Relaxed structures: Fm-3m Ag(111) on R-3c IrF3(0001)

6 cells of Ag(111) on 2 of IrF3(0001), with [1-21] along [1-210]; the film is strained by −2.2% and −2.2% in the plane and +1.9% along its normal. The learned potential PET-MAD placed the film on the substrate, for up to three pairs of terminations. DFT then relaxed up to 6 Å on each side of the interface, with the rest of the substrate held and the rest of the film rigid, and the same atoms of each slab alone.

The strained slab of Fm-3m Ag(111) alone (Ag30), relaxed in r2SCAN+rVV10:
30
Lattice="4.8882 0 0 0 8.4665 0 0 0 23.04" pbc="T T F"
Ag 3.317 0.361 6.746
Ag 0.873 1.772 6.745
Ag 3.317 3.183 6.745
Ag 0.873 4.595 6.744
Ag 3.317 6.005 6.744
Ag 0.874 7.417 6.745
Ag 1.677 0.36 9.132
Ag 4.121 1.771 9.132
Ag 1.677 3.183 9.131
Ag 4.121 4.593 9.132
Ag 1.677 6.005 9.131
Ag 4.121 7.415 9.132
Ag 0.032 0.36 11.522
Ag 2.476 1.771 11.522
Ag 0.032 3.183 11.522
Ag 2.476 4.594 11.522
Ag 0.032 6.005 11.522
Ag 2.476 7.416 11.522
Ag 3.289 0.356 13.916
Ag 0.845 1.767 13.916
Ag 3.289 3.178 13.916
Ag 0.845 4.589 13.916
Ag 3.289 6 13.916
Ag 0.845 7.411 13.916
Ag 1.66 0.359 16.323
Ag 4.104 1.77 16.323
Ag 1.66 3.181 16.323
Ag 4.104 4.592 16.323
Ag 1.66 6.003 16.323
Ag 4.104 7.414 16.323

The interface (Ag30F48Ir16), relaxed in r2SCAN+rVV10:
94
Lattice="4.8882 0 0 0 8.4665 0 0 0 43.2" pbc="T T F"
F 3.887 3.085 7.145
F 3.041 5.854 7.223
Ir 4.754 4.928 7.383
F 1.517 3.816 7.508
F 0.719 6.734 7.564
F 3.094 8.405 7.561
F 0.977 1.347 7.747
Ir 0.244 2.783 8.692
Ir 2.38 7.048 8.668
F 4.108 1.48 9.822
F 4.062 7.103 9.796
F 1.608 5.569 9.873
F 1.693 2.677 10.036
F 4.16 4.165 9.997
F 1.685 8.415 9.957
Ir 4.886 0.01 11.027
Ir 2.465 4.212 11.073
F 0.789 1.455 12.202
F 3.309 2.822 12.202
F 0.789 4.19 12.202
F 3.234 5.688 12.202
F 0.865 7.056 12.202
F 3.234 8.423 12.202
Ir 2.444 1.411 13.336
Ir 0 5.644 13.336
F 1.579 0 14.469
F 4.099 1.367 14.469
F 1.655 2.866 14.469
F 4.023 4.233 14.469
F 1.655 5.601 14.469
F 4.099 7.099 14.469
Ir 0 2.822 15.603
Ir 2.444 7.056 15.603
F 3.234 0.044 16.737
F 0.865 1.411 16.737
F 3.234 2.778 16.737
F 0.789 4.277 16.737
F 3.309 5.644 16.737
F 0.789 7.012 16.737
Ir 0 0 17.87
Ir 2.444 4.233 17.87
F 4.096 1.437 19.026
F 1.605 2.805 19.008
F 4.095 4.192 19
F 1.653 5.689 18.995
F 4.019 7.076 19.018
F 1.645 8.44 19.025
Ir 4.887 5.649 20.134
Ir 2.451 1.408 20.186
F 0.855 4.216 21.227
F 3.262 2.844 21.326
F 3.235 5.617 21.256
F 0.802 7.078 21.273
F 3.273 0.012 21.368
F 0.828 1.398 21.359
Ir 0.026 2.87 22.478
Ir 2.426 7.014 22.467
F 1.651 2.881 23.61
F 4.076 4.281 23.566
F 1.611 5.604 23.576
F 3.931 7.075 23.72
F 1.568 8.282 23.708
F 4.25 1.564 23.783
Ir 2.472 4.288 25.045
Ag 3.148 0.216 25.36
Ag 0.615 7.212 25.757
Ag 0.73 1.685 25.861
Ag 0.17 4.466 26.344
Ag 3 6.272 26.62
Ag 3.137 2.502 26.735
Ag 4.374 0.168 28.041
Ag 2.058 4.417 28.607
Ag 1.942 1.52 28.891
Ag 4.526 3.002 28.936
Ag 4.497 5.865 28.872
Ag 1.954 7.295 28.875
Ag 1.212 0.183 31.203
Ag 3.656 1.594 31.203
Ag 1.212 3.005 31.203
Ag 3.656 4.416 31.203
Ag 1.212 5.827 31.203
Ag 3.656 7.239 31.203
Ag 2.842 0.179 33.596
Ag 0.398 1.59 33.596
Ag 2.842 3.001 33.596
Ag 0.398 4.412 33.596
Ag 2.842 5.823 33.596
Ag 0.398 7.234 33.596
Ag 4.472 0.182 36.004
Ag 2.027 1.593 36.004
Ag 4.472 3.004 36.004
Ag 2.027 4.415 36.004
Ag 4.472 5.826 36.004
Ag 2.027 7.237 36.004
